Relaxed structures: amorphous Ge27As12Te61

A learned potential made each cell by melting and quenching, and DFT then relaxed it at 0 K.

A cell of the glass, with its volume free (12 As, 27 Ge and 61 Te atoms), relaxed in r2SCAN+rVV10:
100
Lattice="14.8372 0 0 0 14.8372 0 0 0 14.8372" pbc="T T T"
Ge 4.896 12.688 0.055
As 10.561 2.471 0.562
Ge 10.726 4.953 0.563
Te 6.748 6.213 0.647
Te 4.433 2.745 0.781
As 14.517 13.963 0.787
Ge 1.667 0.547 0.873
Te 13.213 5.675 1.142
Te 7.529 14.55 1.25
Te 9.146 10.231 1.596
Te 13.005 10.918 1.91
Te 3.475 13.918 2.018
Te 9.152 6.378 2.123
Ge 8.783 1.841 2.245
Te 12.631 2.389 2.164
Ge 3.19 9.193 2.174
Te 5.487 10.645 2.162
Ge 10.781 12.478 2.215
Ge 5.616 4.494 2.332
Ge 11.185 8.601 2.321
Te 1.278 2.676 2.41
Ge 12.646 14.582 2.749
Te 1.69 11.259 3.102
Te 3.61 5.362 3.764
Te 7.346 3.324 3.878
Te 10.16 0.913 4.303
Ge 4.168 7.925 4.251
Te 6.838 7.799 4.465
Te 0.051 9.435 4.631
Te 8.456 13.493 4.634
Ge 1.389 1.361 4.661
Te 14.468 14.246 4.727
Te 5.334 11.741 4.817
Te 10.718 11.902 4.856
Te 10.863 5.825 5.009
Te 10.759 8.66 5.012
Te 3.904 0.903 5.142
Ge 2.735 12.444 5.611
As 7.118 9.938 5.915
Te 0.535 6.339 5.974
Te 12.836 2.697 6.388
Ge 12.99 5.282 6.435
Ge 1.712 10.25 6.491
Ge 0.561 2.434 6.739
Te 3.326 8.078 6.825
Te 7.111 0.573 7.327
Te 5.822 4.662 7.3
Te 11.052 14.462 7.43
As 6.16 8.34 7.568
As 3.752 0.643 7.772
Te 12.674 10.933 7.798
Te 1.377 4.55 7.982
Te 8.866 7.783 8.131
Te 4.198 12.892 8.138
Te 1.14 0.402 8.266
Te 8.648 11.908 8.601
Ge 7.034 2.792 8.651
Te 12.165 6.388 8.688
Te 0.348 10.322 8.781
Te 9.468 3.682 8.875
Ge 10.634 1.361 9.331
As 12.398 13.14 9.25
Ge 6.668 13.763 9.423
As 4.45 5.187 9.464
Te 5.271 9.81 9.58
Te 13.002 1.541 10.393
Te 5.036 2.803 10.536
Ge 7.657 10.316 10.478
As 10.322 12.551 10.635
As 8.975 8.18 10.671
Te 13.54 5.253 10.888
Te 1.19 7.165 10.945
Te 11.567 9.132 10.991
Te 9.15 0.048 11.11
Te 6.16 6.435 11.197
Te 2.962 11.698 11.502
Te 1.958 3.152 11.839
Te 0.855 13.979 12.035
Te 11.63 3.317 12.07
Ge 4.238 8.216 12.322
Ge 12.326 7.102 12.507
Te 14.291 10.544 12.723
Te 7.067 11.64 12.676
Te 4.772 14.738 12.816
Ge 5.596 4.312 12.934
Te 7.95 2.864 13.081
Te 10.052 5.888 13.058
Ge 2.39 0.999 13.276
Ge 1.028 6.557 13.445
Te 11.523 13.638 13.561
As 13.668 0.316 13.701
Te 0.194 4.066 13.888
Te 6.318 9.246 13.919
Te 10.257 9.7 13.861
As 3.126 11.083 13.989
Ge 0.975 12.295 14.114
Ge 12.33 11.232 14.241
As 13.819 7.783 14.408
Ge 6.347 1.374 14.463
Te 3.41 6.748 14.494

A cell of the glass, with its volume free (12 As, 27 Ge and 61 Te atoms), relaxed in r2SCAN+rVV10:
100
Lattice="14.9114 0 0 0 14.9114 0 0 0 14.9114" pbc="T T T"
Te 7.39 10.91 0.187
Te 5.225 14.7 0.242
As 9.081 0.58 0.285
Te 4.473 3.728 0.291
Te 5.115 7.804 0.348
Te 14.371 13.353 0.581
Te 8.478 3.029 0.98
Ge 3.2 6.005 1.093
Ge 13.495 10.975 1.204
Ge 12.323 14.881 1.27
Te 11.985 7.254 1.351
Ge 9.409 7.723 1.364
Te 3.15 11.531 1.4
Ge 5.78 12.554 1.714
Ge 13.103 4.393 1.886
Ge 9.549 10.353 1.87
Ge 0.523 8.138 2.489
Te 10.508 13.387 2.486
Te 3.186 14.813 2.507
Ge 6.032 7.363 2.746
Te 8.139 5.824 2.757
Te 13.201 1.763 2.927
Te 1.695 2.545 3.066
Te 2.817 9.422 3.229
Te 6.107 2.736 3.704
Te 13.775 10.02 3.681
Te 0.476 5.05 3.915
Te 3.841 6.261 3.905
Te 6.795 9.619 3.854
Ge 11.723 4.833 4.101
Ge 5.054 0.428 4.226
Te 6.852 13.407 4.206
Ge 3.753 3.595 4.348
Ge 11.873 12.279 4.53
Te 9.82 3.261 5.054
Te 10.97 7.211 5.122
Te 0.519 13.635 5.101
Te 9.674 11.062 5.391
Ge 13.563 4.618 5.784
Ge 0.925 9.867 5.812
As 2.405 11.973 5.861
Te 5.092 9.443 6.023
As 3.698 0.381 6.312
Te 11.771 14.359 6.417
Ge 9.627 5.442 6.488
Te 8.038 14.909 6.501
Te 7.061 6.332 6.563
Te 3.19 2.869 6.84
Te 13.714 6.835 7.228
Te 14.025 2.601 7.371
Te 13.701 10.802 7.421
As 14.103 13.492 7.37
Ge 9.712 12.768 7.51
Ge 5.686 14.802 7.709
As 11.419 2.324 7.893
As 1.225 6.079 7.938
Te 2.352 8.46 7.931
Te 6.971 8.72 8.018
Te 6.178 4.189 8.254
Te 2.617 12.654 8.451
As 5.257 12.511 8.562
Te 10.537 4.702 8.788
Te 6.063 1.47 9.779
Ge 14.619 10.614 9.917
Te 8.861 7.247 10.233
As 2.099 10.017 10.277
Te 10.918 10.136 10.252
Te 9.983 14.396 10.328
Ge 0.946 5.724 10.404
Te 11.734 1.659 10.474
Ge 7.194 5.191 10.488
Te 7.944 11.439 10.83
Te 13.362 4.987 10.861
Te 14.032 12.989 10.881
As 5.666 13.392 10.874
Te 2.749 3.882 10.99
Te 13.236 8.805 11.112
Te 3.847 0.535 11.192
Ge 11.521 12.46 11.307
Te 1.569 7.867 11.815
Te 5.437 6.472 11.971
Te 14.628 1.307 12.138
Te 8.101 3.395 12.085
Te 4.91 11.229 12.154
As 7.491 8.138 12.37
Te 2.222 11.934 12.603
Ge 13.762 3.616 13.052
Ge 8.524 12.398 13.191
Te 7.462 14.839 13.166
Ge 2.444 3.46 13.594
As 10.927 12.655 13.709
Te 9.326 6.814 13.771
As 11.292 0.864 14.066
Te 1.647 1.008 14.068
Ge 7.119 4.872 14.124
Ge 2.766 9.789 14.246
Te 11.487 3.489 14.444
Te 0.566 5.035 14.507
Te 11.312 10.125 14.615
Te 0.152 9.202 14.903

A cell of the glass, with its volume free (12 As, 27 Ge and 61 Te atoms), relaxed in r2SCAN+rVV10:
100
Lattice="14.8415 0 0 0 14.8415 0 0 0 14.8415" pbc="T T T"
Ge 12.053 7.143 0.189
Ge 1.175 2.867 0.745
Ge 9.818 9.931 0.723
Te 10.025 12.728 0.834
Te 2.602 5.163 0.97
As 5.975 13.624 1.121
As 7.169 0.971 1.327
Te 13.548 2.831 1.529
Te 9.664 3.429 1.886
Ge 1.831 7.648 1.921
Te 4.357 8.366 2.23
Te 2.484 1.078 2.26
Ge 13.357 9.692 2.396
Te 1.398 11.93 2.369
Ge 4.349 3.252 2.57
Te 12.674 6.397 2.596
Te 13.435 12.438 2.578
Te 6.399 5.631 2.732
Ge 4.149 10.915 3.064
Te 10.469 1.064 3.238
Te 6.86 10.632 3.315
Te 10.819 9.947 3.374
Ge 7.862 3.708 3.718
As 10.508 7.307 3.682
Te 6.257 1.537 3.802
Te 0.398 0.896 4.154
As 1.423 7.657 4.459
Te 0.997 5.123 4.681
Ge 3.451 4.069 4.85
As 1.144 11.4 4.947
Te 7.658 12.687 4.924
Te 4.071 13.644 5.151
Te 12.102 13.895 5.286
Te 5.231 5.923 5.426
Te 14.014 8.979 5.352
As 3.543 11.04 5.526
Ge 10.458 2.185 5.638
Te 12.871 3.18 5.621
Ge 1.455 13.795 5.554
As 8.986 4.183 5.893
Te 11.681 7.322 6.054
Te 8.618 8.47 6.546
Te 3.307 2.325 6.823
As 10.196 0.046 6.858
Te 12.172 11.422 6.904
Te 6.05 9.392 7.206
As 7.023 3.419 7.269
Ge 6.9 11.85 7.337
Te 0.617 14.348 7.949
Ge 13.086 4.125 8.047
Te 14.601 6.264 8.256
Te 5.065 13.474 8.311
Te 4.434 6.235 8.418
Ge 14.252 12.071 8.389
Te 10.579 4.667 8.662
As 6.956 5.542 8.715
Te 1.252 10.15 8.685
Te 11.743 0.498 8.901
Ge 3.207 3.923 8.872
Ge 9.532 9.366 8.855
Te 7.98 1.65 8.989
Te 8.869 11.915 9.047
Te 12.071 9.179 9.062
Ge 1.031 4.65 9.848
Te 14.167 2.662 9.952
As 10.29 2.392 10.066
Te 8.213 8.141 10.822
Ge 13.703 12.062 10.808
Te 4.572 2.804 10.861
Ge 6.42 10.515 10.992
Ge 6.399 4.755 11.057
Te 5.401 13.067 11.092
Te 4.01 9.196 11.153
Te 0.285 9.824 11.293
Te 12.382 6.343 11.42
Ge 2.657 11.556 11.429
Te 11.269 11.856 11.608
Te 1.858 6.138 11.73
Te 14.814 14.168 11.768
Ge 9.818 6.384 12.105
Te 8.108 14.43 12.232
Te 8.602 3.932 12.284
Ge 3.307 4.251 13.026
Te 5.665 6.315 13.126
Te 1.58 2.11 13.159
Te 10.388 0.921 13.32
Ge 11.596 13.491 13.648
As 13.656 5.941 13.654
Te 7.132 10.439 13.663
Te 12.601 3.549 13.898
Ge 4.122 9.068 14.008
Te 4.188 14.252 14.182
Te 2.957 11.635 14.265
Ge 7.682 12.884 14.324
Te 1.316 8.764 14.43
Te 14.096 13.508 14.432
Te 12.344 9.681 14.496
Te 5.591 2.387 14.612
Ge 7.202 4.591 14.749
Te 9.484 6.869 14.674

A cell of the glass, with its volume free (12 As, 27 Ge and 61 Te atoms), relaxed in r2SCAN+rVV10:
100
Lattice="14.7976 0 0 0 14.7976 0 0 0 14.7976" pbc="T T T"
Ge 7.822 5.722 0.047
Te 8.473 13.504 0.101
Te 0.965 9.781 0.364
Ge 2.344 12.01 0.416
Te 4.742 0.341 0.534
Te 10.272 6.566 0.726
Te 4.89 11.233 0.717
Te 9.551 1.235 0.831
Ge 0.05 1.501 1.121
Te 13.553 7.081 1.293
Te 11.857 10.747 1.265
As 7.065 4.125 1.828
Ge 1.208 6.283 1.812
Ge 10.755 4.118 1.932
As 12.109 13.266 2.115
As 6.342 7.752 2.279
Te 1.514 3.782 2.429
As 4.291 9.223 2.432
Te 1.653 13.405 2.575
As 5.17 5.584 2.704
Te 13.164 1.384 3.193
Te 8.265 10.514 3.402
As 8.848 4.746 3.461
Ge 1.683 9.962 3.588
Ge 14.065 12.639 3.572
Te 12.396 5.355 3.683
Te 1.858 7.297 4.094
Te 5.81 13.061 4.087
Te 4.344 2.038 4.185
Te 13.876 10.147 4.258
Ge 14.329 3.486 4.383
As 6.612 0.745 4.474
Te 10.37 13.634 4.596
Te 9.261 2.411 4.699
Te 5.425 9.872 4.72
Te 9.207 8.276 4.889
Te 5.869 5.829 5.217
Ge 3.391 13.387 5.416
Ge 8.522 11.938 5.771
Te 14.458 14 5.841
Te 2.927 10.701 6.009
Te 11.676 3.211 6.074
Ge 4.687 3.703 6.181
Ge 11.91 14.09 6.637
Te 10.429 10.042 6.783
Ge 6.428 0.535 6.927
Te 9.596 5.868 6.859
Te 2.226 4.089 7
Te 13.751 5.966 7.071
Ge 14.465 11.675 7.508
Te 14.631 8.547 7.715
Te 6.595 10.502 7.796
Te 4.385 14.049 7.891
As 11.44 1.327 7.966
Te 6.399 2.895 7.981
Te 8.492 14.177 8.028
Te 3.847 7.406 8.328
Ge 11.622 6.135 8.531
Te 12.056 12.383 8.609
Te 13.928 1.691 8.678
Te 7.706 6.724 8.725
Ge 8.85 9.488 9.069
Te 1.378 12.578 9.4
Ge 6.658 12.72 9.428
Ge 1.534 7.582 9.545
Ge 4.431 9.793 9.507
Ge 2.53 4.071 9.594
Te 11.882 8.294 10.027
Te 11.01 4.186 10.131
Te 2.575 1.559 10.416
Te 4.744 4.931 10.727
Te 0.583 5.418 10.701
Ge 9.084 5.817 10.829
Te 9.007 11.838 10.898
Ge 13.694 0.705 11.121
Te 6.042 8.448 11.217
Te 6.715 0.987 11.384
Te 1.856 9.46 11.371
Ge 0.015 13.226 11.525
Te 11.13 0.704 11.649
Ge 4.624 2.53 11.814
As 10.058 7.809 11.878
Te 13.448 11 11.975
Ge 7.208 10.526 12.246
Te 5.143 12.173 12.302
Te 0.321 2.457 12.558
Te 7.887 4.307 12.634
As 11.396 6.107 13.106
Te 2.034 13.779 13.231
Te 13.554 7.593 13.285
Te 11.165 11.52 13.459
Ge 6.379 14.229 13.468
As 2.925 8.713 13.716
Ge 11.698 1.091 14.141
Te 2.52 6.186 14.341
Te 4.259 2.878 14.371
Te 13.105 3.297 14.458
Te 8.089 9.614 14.527
As 6.287 7.669 14.617
Te 13.524 14.063 14.749

A cell of the glass, with its volume free (12 As, 27 Ge and 61 Te atoms), relaxed in r2SCAN+rVV10:
100
Lattice="14.8286 0 0 0 14.8286 0 0 0 14.8286" pbc="T T T"
Te 0.409 0.182 0.014
Ge 13.814 3.692 0.078
Te 13.152 6.325 0.139
Te 4.915 10.133 0.053
Ge 1.918 12.863 0.085
Te 4.209 14.123 0.152
Te 6.402 4.518 0.428
Ge 3.23 8.143 0.408
As 0.942 9.16 0.488
Ge 9.115 11.185 0.606
Te 11.206 0.209 1.085
Te 11.302 8.865 1.864
Ge 10.619 12.664 1.915
Te 3.077 2.27 1.978
Te 1.529 11.173 2.078
Te 14.611 7.521 2.193
Te 4.179 6.7 2.318
Te 1.389 4.468 2.614
Ge 5.551 10.338 2.588
As 10.615 4.605 2.697
Te 8.164 9.562 2.651
As 12.454 11.175 2.722
Te 13.786 3.14 2.758
Te 7.492 1.759 2.872
Te 5.429 12.873 3.105
Te 8.4 5.85 3.306
Te 14.045 13.998 3.842
Te 10.038 2.254 3.883
Te 9.133 13.46 3.877
Ge 4.385 8.856 4.32
Te 11.963 5.823 4.588
Te 4.582 3.694 4.708
Te 2.001 7.74 4.738
Ge 9.291 11.04 4.662
As 11.651 10.343 4.914
Te 2.818 14.638 4.887
As 6.488 2.005 5.297
As 9.664 6.921 5.417
Te 6.32 7.597 5.513
Te 0.069 11.98 5.587
As 12.017 14.232 5.587
Ge 5.852 12.503 5.691
Ge 5.127 0.023 6.102
Te 1.397 1.744 6.363
Te 4.039 10.792 6.487
Te 12.225 2.849 6.602
As 12.459 11.996 6.605
Te 0.478 8.907 6.781
Te 7.992 11.39 6.908
Te 8.781 5.037 7.047
Te 8.712 0.956 7.099
Te 4.707 4.479 7.367
Te 14.803 5.089 7.529
Ge 6.062 9.249 7.63
As 12.836 0.527 7.684
Te 11.281 8.347 7.856
Ge 3.269 2.382 8.087
Ge 10.963 4.499 8.392
As 4.84 0.541 8.484
Ge 1.341 7.197 8.589
Te 10.558 14.32 8.572
Te 4.004 7.296 8.849
Te 1.961 12.788 8.845
Ge 7.012 1.843 9.05
As 14.661 2.994 9.18
Ge 12.625 6.233 9.387
Ge 9.922 8.429 10.051
Te 13.721 10.074 10.061
Te 5.657 11.638 10.168
Te 14.705 14.01 10.246
Te 2.179 3.13 10.331
Te 9.635 3.284 10.314
Te 7.654 7.119 10.327
Ge 3.839 13.784 10.416
Te 3.959 9.427 10.759
Te 9.705 10.924 10.758
Te 7.469 0.016 10.981
Te 0.323 7.899 10.951
Te 5.591 3.821 11.051
Te 13.678 4.221 11.358
Te 11.836 0.059 11.752
Te 11.337 7.028 11.791
Ge 14.624 11.858 11.766
Ge 11.615 2.666 11.91
Ge 7.449 10.646 12.04
Ge 5.746 1.472 12.359
Ge 9.071 5.607 12.358
Ge 6.467 8.303 12.596
Ge 3.363 0.566 12.742
Te 2.197 11.44 12.719
Te 3.175 6.775 12.983
Ge 4.583 4.596 13.384
Te 12.967 11.685 13.837
Te 7.628 12.565 13.843
Te 7.575 2.227 14.097
Te 2.623 2.939 14.122
Ge 12.875 14.248 14.081
Te 11.084 3.543 14.294
As 10.416 9.453 14.257
Te 8.504 7.589 14.417

A cell of the glass, with its volume free (12 As, 27 Ge and 61 Te atoms), relaxed in r2SCAN+rVV10:
100
Lattice="15.0125 0 0 0 15.0125 0 0 0 15.0125" pbc="T T T"
Te 0.735 3.447 0.138
Te 11.254 7.308 0.146
Ge 2.145 10.563 0.216
Te 0.962 12.866 0.179
Ge 13.143 3.735 0.316
Te 8.221 12.289 1.041
Te 3.997 7.024 1.11
Te 4.587 10.992 1.113
Te 13.468 6.138 1.249
Te 8.844 0.731 1.312
Te 0.996 0.941 1.31
Te 4.437 3.518 1.579
Te 0.482 9.037 1.637
Te 12.402 1.724 1.904
Te 8.669 3.372 2.032
Te 12.207 11.167 2.127
Te 4.549 14.302 2.296
Ge 7.156 14.204 2.529
Ge 2.219 7.507 2.89
Ge 4.534 1.634 3.396
Ge 14.712 1.847 3.504
Ge 10.789 3.07 3.503
Te 11.14 13.363 3.455
Te 1.192 5.236 3.782
Te 7.223 6.213 3.869
Te 11.627 5.377 4.298
Te 14.202 14.199 4.294
As 5.342 4.677 4.797
Te 6.416 10.53 4.762
Te 2.55 9.316 4.853
Te 2.487 2.028 5.043
Te 6.606 2.251 4.962
Te 13.379 8.74 4.958
Te 7.012 14.002 5.167
Ge 9.315 5.906 5.434
As 10.272 11.784 5.407
Te 10.528 1.325 5.494
Te 1.869 14.413 5.461
As 9.619 8.302 5.842
As 4.689 8.23 6.037
Ge 12.934 0.474 6.298
As 0.945 5.69 6.336
Ge 0.512 8.102 6.267
As 12.486 11.782 6.61
As 9.205 13.636 6.697
Ge 11.774 8.147 7.019
Te 3.432 11.671 6.971
Ge 3.199 6.39 7.152
Ge 5.059 1.775 7.303
Te 14.498 2.274 7.321
Ge 6.869 10.355 7.266
Ge 11.488 3.839 7.404
Te 8.81 4.415 7.452
Te 5.202 4.65 7.502
Te 8.064 8.093 7.895
As 4.658 9.663 8.124
Te 12.264 13.871 8.22
Te 1.027 11.376 8.388
Te 7.485 1.24 8.49
Te 12.583 6.238 8.554
As 0.332 8.795 8.622
Te 11.874 10.204 8.602
Te 7.951 12.316 8.591
Ge 1.436 14.834 9.158
Te 2.262 7.192 9.496
Te 3.062 2.067 9.748
Te 11.067 2.423 9.733
Ge 13.625 2.202 9.851
Te 14.938 4.328 10.483
Te 3.079 13.185 10.669
Ge 6.708 0.935 10.962
Te 6.741 3.545 11.023
Te 6.207 7.949 10.966
Te 10.126 6.912 11.062
Te 14.697 0.272 11.239
Ge 4.319 0.316 11.278
Te 14.005 12.014 11.564
As 11.692 13.325 11.808
Ge 1.589 2.78 12.101
Te 14.28 7.115 12.197
Te 6.062 12.08 12.25
Te 8.715 0.272 12.546
Te 3.176 5.121 12.558
Te 10.249 11.271 12.619
Ge 8.089 7.348 12.697
Ge 11.895 6.242 12.849
Te 2.382 9.164 12.855
Te 11.706 3.646 13.19
As 4.761 8.036 13.19
Te 13.636 9.767 13.238
Ge 5.521 4.063 13.252
Ge 8.276 12.841 13.375
Te 3.598 0.692 13.756
Ge 5.822 10.119 13.98
Te 12.103 14.358 14.2
Ge 1.683 6.834 14.441
Te 7.063 5.721 14.528
Te 8.217 9.24 14.605
As 5.598 2.078 14.733
Ge 13.361 12.085 14.895
